Relaxed surfaces of Ba3Lu2O6 (Cmce)

Miller indices refer to the conventional cell with roughly a = 6.1 Å, b = 21.4 Å, c = 6.1 Å. A slab's termination, or an adsorbate's site, needn't be the most stable one. Unless it was free, the lattice is the bulk crystal's, which may come from another functional.

A (010) slab (6 Ba, 4 Lu and 12 O atoms), relaxed in r2SCAN:
22
Lattice="6.0752 0 0 0 6.0797 0 0 0 24.2818" pbc="T T F"
O 3.038 3.357 7.954
O 0 5.762 7.954
Ba 0 3.158 8.235
Ba 3.038 5.962 8.235
Lu 3.038 3.048 9.962
Lu 0 6.071 9.962
O 1.519 1.52 10.217
O 4.556 1.52 10.217
O 1.519 4.56 10.443
O 4.556 4.56 10.443
Ba 3.038 0 12.141
Ba 0 3.04 12.141
O 1.519 1.52 13.838
O 4.556 1.52 13.838
O 1.519 4.56 14.064
O 4.556 4.56 14.064
Lu 0 0.008 14.32
Lu 3.038 3.032 14.32
Ba 3.038 0.118 16.047
Ba 0 2.922 16.047
O 0 0.318 16.328
O 3.038 2.722 16.328

A (111) slab (18 Ba, 12 Lu and 36 O atoms), relaxed in r2SCAN:
66
Lattice="8.5948 0 0 2.1471 10.9298 0 0 0 27.7541" pbc="T T F"
O 2.156 3.494 7.876
O 6.453 3.503 7.878
Lu 4.303 3.929 8.145
Lu 8.602 3.927 8.146
O 4.3 5.794 8.994
O 8.602 5.791 8.993
Ba 4.297 8.394 9.083
Ba 8.596 8.386 9.093
O 2.153 10.01 9.246
O 6.442 10.024 9.25
Ba 2.157 1.257 9.543
Ba 6.449 1.256 9.544
O 4.303 2.83 9.916
O 8.599 2.828 9.915
Ba 2.155 5.184 10.529
Ba 6.45 5.184 10.521
O 2.143 7.611 11.237
O 6.452 7.612 11.229
Lu 2.149 9.656 11.398
Lu 6.445 9.656 11.397
O 4.297 10.036 11.41
O 8.595 10.043 11.409
O 2.149 2.527 11.99
O 6.447 2.521 11.984
Lu 4.299 2.918 12.153
Lu 8.594 2.918 12.152
O 4.295 4.929 12.635
O 8.593 4.927 12.639
Ba 4.296 7.485 13.159
Ba 8.593 7.483 13.152
O 2.146 9.664 13.607
O 6.444 9.661 13.606
Ba 2.147 0.422 13.877
Ba 6.445 0.422 13.877
O 4.295 2.111 14.147
O 8.592 2.114 14.148
Ba 2.145 4.289 14.595
Ba 6.443 4.292 14.602
O 2.147 6.846 15.119
O 6.443 6.847 15.115
Lu 2.142 8.856 15.601
Lu 6.442 8.857 15.602
O 4.292 9.248 15.764
O 8.589 9.254 15.77
O 2.145 1.739 16.344
O 6.441 1.732 16.345
Lu 4.292 2.119 16.357
Lu 8.591 2.119 16.357
O 4.298 4.163 16.517
O 8.584 4.163 16.525
Ba 4.286 6.59 17.225
Ba 8.586 6.591 17.234
O 2.138 8.944 17.839
O 6.437 8.947 17.839
Ba 4.285 10.517 18.211
Ba 8.587 10.519 18.21
O 4.288 1.765 18.508
O 8.594 1.751 18.504
Ba 2.144 3.381 18.671
Ba 6.44 3.389 18.661
O 2.142 5.981 18.76
O 6.434 5.984 18.761
Lu 2.138 7.845 19.609
Lu 6.434 7.848 19.608
O 4.285 8.281 19.878
O 8.584 8.272 19.876

A (151) slab (24 Ba, 16 Lu and 48 O atoms), relaxed in r2SCAN:
88
Lattice="8.5948 0 0 2.1407 15.1746 0 0 0 27.8819" pbc="T T F"
O 6.508 5.372 8.533
O 4.172 8.465 8.464
O 4.31 1.419 8.838
O 8.596 1.441 8.886
O 2.081 10.756 9.029
O 6.459 10.778 8.954
Ba 4.497 4.286 9.24
Ba 8.441 4.237 9.32
Lu 4.287 10.422 9.311
Lu 6.444 1.402 9.36
Lu 2.165 1.481 9.367
Ba 6.26 7.642 9.449
Lu 8.559 10.594 9.41
Ba 2.159 13.464 9.646
Ba 6.397 13.479 9.63
Ba 2.289 7.795 9.73
O 4.287 12.316 10.47
O 2.225 3.087 10.612
O 8.55 12.23 10.59
O 2.153 -0.001 10.727
O 6.412 2.983 10.676
O 8.588 9.034 10.733
O 8.582 15.08 10.693
O 4.157 6.097 11.004
O 8.72 5.824 11.214
O 4.242 9.368 11.162
Ba 4.298 1.22 12.244
Ba 8.587 1.182 12.274
O 2.131 13.583 12.263
O 6.428 13.638 12.285
Lu 8.588 7.519 12.368
Lu 4.297 7.588 12.43
Ba 2.165 10.701 12.385
Ba 6.4 10.666 12.379
Lu 4.287 13.585 12.352
Lu 8.567 13.568 12.39
Ba 2.161 4.748 12.673
O 6.449 7.876 12.68
O 2.126 7.957 12.717
Ba 6.472 4.724 12.757
O 8.577 11.822 13.654
O 4.293 11.865 13.669
O 2.068 0.002 13.897
O 8.649 15.14 13.929
O 4.366 3.079 13.985
O 8.521 3.115 13.953
O 4.282 6.39 14.213
O 8.593 6.434 14.228
Ba 2.103 13.531 15.124
O 6.45 10.299 15.165
O 2.126 10.38 15.202
Ba 6.415 13.508 15.209
Lu 4.289 4.67 15.529
Lu 8.603 4.687 15.492
Ba 2.175 7.59 15.503
Ba 6.411 7.554 15.497
Lu 4.278 10.667 15.452
Lu 8.582 10.736 15.513
Ba 2.137 1.861 15.638
Ba 6.443 1.899 15.608
O 2.148 4.617 15.597
O 6.445 4.672 15.619
O 4.333 8.887 16.72
O 8.45 12.431 16.668
O 4.418 12.159 16.878
O 8.582 9.222 17.149
O 0.023 0.097 17.206
O 4.282 3.082 17.155
O 8.588 3.175 17.189
O 8.621 6.025 17.292
O 6.35 15.168 17.27
O 4.289 5.939 17.412
Ba 6.417 4.791 18.236
Ba 6.286 10.46 18.152
Ba 2.179 4.776 18.252
Ba 2.315 10.613 18.432
Lu 4.27 1.6 18.514
Lu 8.585 1.679 18.522
Lu 8.611 7.662 18.472
Lu 4.288 7.834 18.571
Ba 4.079 13.969 18.642
Ba 8.729 14.019 18.562
O 2.116 7.477 18.928
O 6.494 7.499 18.853
O 6.434 1.64 18.996
O 2.125 1.661 19.043
O 2.067 12.884 19.349
O 4.403 9.79 19.418

A (101) slab (30 Ba, 20 Lu and 60 O atoms), relaxed in r2SCAN:
110
Lattice="8.5948 0 0 0 21.4331 0 0 0 24.5683" pbc="T T F"
Ba 0.003 10.713 7.91
Ba 4.301 10.72 7.91
O 2.144 2.018 7.951
O 6.457 2.018 7.952
O 2.11 8.822 7.962
O 6.492 8.823 7.962
O 2.194 12.61 7.962
O 6.408 12.611 7.962
O 2.16 19.415 7.952
O 6.442 19.415 7.951
Lu 4.301 2.404 8.108
Lu 0.003 2.451 8.126
Ba 0.002 6.939 8.145
Ba 4.3 14.494 8.145
Lu 0.003 19.029 8.108
Lu 4.301 18.982 8.126
Ba 4.3 6.848 8.215
Ba 0.002 14.585 8.215
O 4.301 4.402 8.531
O 0.003 17.032 8.531
O 0.003 4.462 8.574
O 4.301 16.971 8.574
Ba 2.152 0.001 9.985
Ba 6.449 -0.001 9.985
O 4.301 9.178 10.035
O 0.003 12.255 10.035
O 0.004 1.789 10.101
O 4.3 1.788 10.101
Lu 2.17 8.654 10.129
Lu 6.431 8.654 10.129
O 0.003 8.892 10.094
O 4.301 12.541 10.094
Lu 2.134 12.779 10.129
Lu 6.468 12.779 10.129
O 0.003 19.646 10.101
O 4.301 19.644 10.101
Ba 2.166 4.012 10.207
Ba 6.436 4.014 10.205
O 2.328 6.612 10.22
O 6.275 6.612 10.219
O 1.977 14.821 10.219
O 6.626 14.821 10.22
Ba 2.138 17.42 10.205
Ba 6.463 17.421 10.207
O 6.449 1.749 12.284
O 2.152 1.754 12.284
Lu 0.003 2.157 12.279
Lu 4.301 2.157 12.289
O 0.002 4.235 12.271
O 4.302 4.235 12.298
Ba 0.003 6.806 12.287
Ba 4.3 6.806 12.281
O 2.152 9.02 12.284
O 6.449 9.019 12.284
Ba 0.003 10.717 12.284
Ba 4.301 10.717 12.284
O 2.152 12.414 12.284
O 6.449 12.413 12.284
Ba 0.003 14.627 12.281
Ba 4.301 14.627 12.287
O 0.004 17.199 12.298
O 4.299 17.199 12.271
Lu 0.004 19.276 12.289
Lu 4.3 19.276 12.279
O 2.152 19.684 12.284
O 6.449 19.679 12.284
O 1.976 6.612 14.348
O 6.624 6.612 14.349
O 2.327 14.821 14.349
O 6.273 14.821 14.348
Ba 2.138 4.012 14.361
Ba 6.463 4.014 14.363
Lu 2.134 8.654 14.439
Lu 6.468 8.654 14.439
Lu 2.17 12.779 14.439
Lu 6.431 12.779 14.439
Ba 2.166 17.42 14.363
Ba 6.435 17.421 14.361
O 0.003 1.788 14.467
O 4.3 1.789 14.467
O 4.301 8.892 14.474
O 0.003 9.178 14.534
O 4.3 12.255 14.534
O 0.003 12.541 14.474
O 0.003 19.644 14.467
O 4.301 19.646 14.467
Ba 2.152 0.001 14.584
Ba 6.449 -0.001 14.584
O 0.003 4.402 16.038
O 4.301 4.462 15.994
O 0.003 16.971 15.994
O 4.301 17.032 16.038
Lu 4.3 2.451 16.442
Ba 0.004 6.848 16.354
Ba 4.301 6.939 16.423
Ba 0.004 14.494 16.423
Ba 4.302 14.585 16.354
Lu 0.003 18.982 16.442
Lu 0.003 2.404 16.46
Lu 4.301 19.029 16.46
O 2.16 2.018 16.617
O 6.441 2.018 16.616
O 2.194 8.822 16.606
O 6.407 8.823 16.606
O 2.109 12.61 16.606
O 6.491 12.611 16.606
O 2.144 19.415 16.616
O 6.457 19.415 16.617
Ba 0.003 10.72 16.658
Ba 4.301 10.713 16.658
